Relaxed structures: R-3m RbTmS2(10-14) on Cmm2 V2MoO8(010)

2 cells of RbTmS2(10-14) on 5 of V2MoO8(010), with [1-210] along [001]; the film is strained by +2.8% and +0.4% in the plane and −0.5% along its normal. The learned potential PET-MAD placed the film on the substrate, for up to three pairs of terminations. DFT then relaxed up to 6 Å on each side of the interface, with the rest of the substrate held and the rest of the film rigid, and the same atoms of each slab alone.

The interface (15 Mo, 120 O, 14 Rb, 28 S, 14 Tm and 30 V atoms), relaxed in r2SCAN+rVV10:
221
Lattice="0 3.9991 0 -18.2709 0 0 0 0 60.48" pbc="T T F"
O -16.567 3.449 6.508
O -12.913 3.449 6.508
O -9.259 3.449 6.508
O -5.605 3.449 6.508
O -1.95 3.449 6.508
O -14.683 1.367 6.676
O -11.029 1.367 6.676
O -7.374 1.367 6.676
O -3.72 1.367 6.676
O -0.066 1.367 6.676
V -18.203 3.779 6.913
V -14.549 3.779 6.913
V -10.895 3.779 6.913
V -7.241 3.779 6.913
V -3.586 3.779 6.913
O -14.618 3.598 8.648
O -10.964 3.598 8.648
O -7.31 3.598 8.648
O -3.655 3.598 8.648
O -0.001 3.598 8.648
O -14.703 1.61 10.519
O -11.049 1.61 10.519
O -7.394 1.61 10.519
O -3.74 1.61 10.519
O -0.086 1.61 10.519
O -16.499 3.528 10.526
O -12.845 3.528 10.526
O -9.191 3.528 10.526
O -5.537 3.528 10.526
O -1.883 3.528 10.526
Mo -14.746 3.913 10.517
Mo -11.092 3.913 10.517
Mo -7.438 3.913 10.517
Mo -3.784 3.913 10.517
Mo -0.13 3.913 10.517
O -14.617 3.604 12.384
O -10.963 3.604 12.384
O -7.308 3.604 12.384
O -3.654 3.604 12.384
O 0 3.604 12.384
O -14.617 1.577 14.108
O -10.963 1.577 14.108
O -7.308 1.577 14.108
O -3.654 1.577 14.108
O 0 1.577 14.108
V -14.617 3.973 14.116
V -10.963 3.973 14.116
V -7.308 3.973 14.116
V -3.654 3.973 14.116
V 0 3.973 14.116
O -16.444 3.65 14.518
O -12.79 3.65 14.518
O -9.136 3.65 14.518
O -5.481 3.65 14.518
O -1.827 3.65 14.518
O -14.617 3.65 16.095
O -10.963 3.65 16.095
O -7.308 3.65 16.095
O -3.654 3.65 16.095
O 0 3.65 16.095
O -16.444 1.577 16.505
O -12.79 1.577 16.505
O -9.136 1.577 16.505
O -5.481 1.577 16.505
O -1.827 1.577 16.505
V -16.444 3.973 16.497
V -12.79 3.973 16.497
V -9.136 3.973 16.497
V -5.481 3.973 16.497
V -1.827 3.973 16.497
O -16.444 3.604 18.23
O -12.79 3.604 18.23
O -9.136 3.604 18.23
O -5.481 3.604 18.23
O -1.827 3.604 18.23
O -16.444 1.603 20.106
O -12.79 1.603 20.106
O -9.136 1.603 20.106
O -5.481 1.603 20.106
O -1.827 1.603 20.106
O -14.617 3.535 20.106
O -10.963 3.535 20.106
O -7.308 3.535 20.106
O -3.654 3.535 20.106
O 0 3.535 20.106
Mo -16.444 3.897 20.106
Mo -12.79 3.897 20.106
Mo -9.136 3.897 20.106
Mo -5.481 3.897 20.106
Mo -1.827 3.897 20.106
O -16.444 3.604 21.983
O -12.79 3.604 21.983
O -9.136 3.604 21.983
O -5.481 3.604 21.983
O -1.827 3.604 21.983
O -16.444 1.577 23.707
O -12.79 1.577 23.707
O -9.136 1.577 23.707
O -5.481 1.577 23.707
O -1.827 1.577 23.707
V -16.444 3.973 23.715
V -12.79 3.973 23.715
V -9.136 3.973 23.715
V -5.481 3.973 23.715
V -1.827 3.973 23.715
O -14.617 3.65 24.117
O -10.963 3.65 24.117
O -7.308 3.65 24.117
O -3.654 3.65 24.117
O 0 3.65 24.117
O -16.444 3.65 25.695
O -12.79 3.65 25.695
O -9.136 3.65 25.695
O -5.481 3.65 25.695
O -1.827 3.65 25.695
O -14.617 1.577 26.105
O -10.963 1.577 26.105
O -7.308 1.577 26.105
O -3.654 1.577 26.105
O 0 1.577 26.105
V -14.617 3.973 26.096
V -10.963 3.973 26.096
V -7.308 3.973 26.096
V -3.654 3.973 26.096
V 0 3.973 26.096
O -14.617 3.604 27.829
O -10.963 3.604 27.829
O -7.308 3.604 27.829
O -3.654 3.604 27.829
O 0 3.604 27.829
O -16.533 3.572 29.425
O -0.2 1.639 29.621
Mo -0.226 3.941 29.598
O -14.75 1.619 29.748
O -11.093 1.55 29.734
O -7.438 1.589 29.724
O -3.818 1.579 29.71
O -5.6 3.454 29.675
Mo -11.159 3.842 29.737
Mo -14.851 3.912 29.695
Mo -7.465 3.887 29.671
Mo -3.856 3.874 29.731
O -12.901 3.519 29.81
O -9.192 3.494 29.783
O -1.938 3.525 29.752
O -17.911 3.489 31.294
O -10.963 3.561 31.636
O -3.715 3.594 31.563
O -15.042 3.662 31.608
O -7.166 3.696 31.665
O -0.114 1.528 32.932
V -0.074 3.919 32.903
O -1.718 3.506 33.346
V -15.138 3.855 33.347
V -10.54 3.902 33.34
V -7.01 3.904 33.35
O -10.699 1.518 33.379
V -3.467 3.89 33.36
O -3.632 1.518 33.479
O -15.12 1.507 33.643
O -6.93 1.523 33.626
O -5.282 3.473 33.723
O -8.87 3.615 33.692
O -13.554 3.471 33.815
O -16.951 3.53 33.867
Tm -13.531 1.656 35.308
Tm -5.016 1.705 35.413
S -11.496 3.626 35.491
Rb -17.782 1.653 35.724
S -3.19 3.631 35.716
Rb -9.069 1.681 35.846
S -15.205 3.621 36.111
S -6.751 3.663 36.086
S -4.591 1.664 38.331
S -13.485 1.648 38.403
Rb -1.786 3.652 38.63
Tm -15.308 3.65 38.745
Rb -10.864 3.655 38.697
Tm -6.357 3.662 38.743
S -17.24 1.647 38.928
S -8.221 1.657 38.989
S -15.384 3.682 41.419
S -6.248 3.682 41.419
Tm -17.286 1.627 41.643
Rb -12.721 1.621 41.646
Tm -8.151 1.627 41.643
Rb -3.585 1.621 41.646
S -10.057 3.563 41.87
S -0.922 3.563 41.87
S -17.218 1.682 44.356
S -8.082 1.682 44.356
Rb -14.555 3.62 44.582
Tm -9.985 3.626 44.579
Rb -5.419 3.62 44.582
Tm -0.849 3.626 44.579
S -11.891 1.564 44.806
S -2.756 1.564 44.806
S -9.916 3.682 47.292
S -0.781 3.682 47.292
Rb -16.389 1.621 47.518
Tm -11.819 1.627 47.515
Rb -7.253 1.621 47.518
Tm -2.683 1.627 47.515
S -13.725 3.563 47.742
S -4.59 3.563 47.742
S -11.809 1.597 50.322
S -2.673 1.597 50.322
Tm -13.678 3.595 50.521
Rb -9.189 3.594 50.52
Tm -4.543 3.595 50.521
Rb -0.053 3.594 50.52
S -15.615 1.593 50.612
S -6.479 1.593 50.612
Tm -15.74 1.593 53.251
Tm -6.605 1.593 53.251
S -13.808 3.592 53.282
S -4.672 3.592 53.282
Rb -11.112 1.593 53.71
Rb -1.976 1.593 53.71
S -17.493 3.592 53.671
S -8.357 3.592 53.671

The strained slab of R-3m RbTmS2(10-14) alone (14 Rb, 28 S and 14 Tm atoms), relaxed in r2SCAN+rVV10:
56
Lattice="0 3.9991 0 -18.2709 0 0 0 0 32" pbc="T T F"
Rb -18.108 1.64 6.929
Rb -8.972 1.643 6.93
S -11.793 3.641 7.001
S -2.658 3.64 7.002
Tm -13.506 1.641 7.437
Tm -4.37 1.641 7.438
S -15.394 3.64 7.396
S -6.258 3.64 7.396
S -13.629 1.641 10.015
S -4.494 1.641 10.015
Tm -15.524 3.639 10.116
Rb -10.875 3.636 10.11
Tm -6.388 3.639 10.116
Rb -1.739 3.639 10.111
S -17.356 1.637 10.314
S -8.22 1.637 10.314
S -15.456 3.664 12.839
S -6.321 3.664 12.839
Tm -17.359 1.609 13.063
Rb -12.793 1.603 13.066
Tm -8.223 1.609 13.063
Rb -3.658 1.603 13.066
S -10.13 3.546 13.29
S -0.994 3.546 13.29
S -17.29 1.665 15.776
S -8.155 1.665 15.776
Rb -14.627 3.603 16.002
Tm -10.057 3.609 15.999
Rb -5.492 3.603 16.002
Tm -0.922 3.609 15.999
S -11.964 1.546 16.226
S -2.828 1.546 16.226
S -9.989 3.664 18.712
S -0.853 3.664 18.712
Rb -16.461 1.603 18.938
Tm -11.891 1.609 18.936
Rb -7.326 1.603 18.938
Tm -2.756 1.609 18.936
S -13.798 3.546 19.163
S -4.662 3.546 19.163
S -11.881 1.579 21.742
S -2.746 1.579 21.742
Tm -13.751 3.577 21.941
Rb -9.262 3.577 21.94
Tm -4.615 3.577 21.941
Rb -0.126 3.577 21.94
S -15.687 1.575 22.032
S -6.552 1.575 22.032
Tm -15.813 1.575 24.671
Tm -6.677 1.575 24.671
S -13.88 3.574 24.702
S -4.745 3.574 24.702
Rb -11.184 1.576 25.13
Rb -2.049 1.576 25.13
S -17.566 3.574 25.091
S -8.43 3.574 25.091
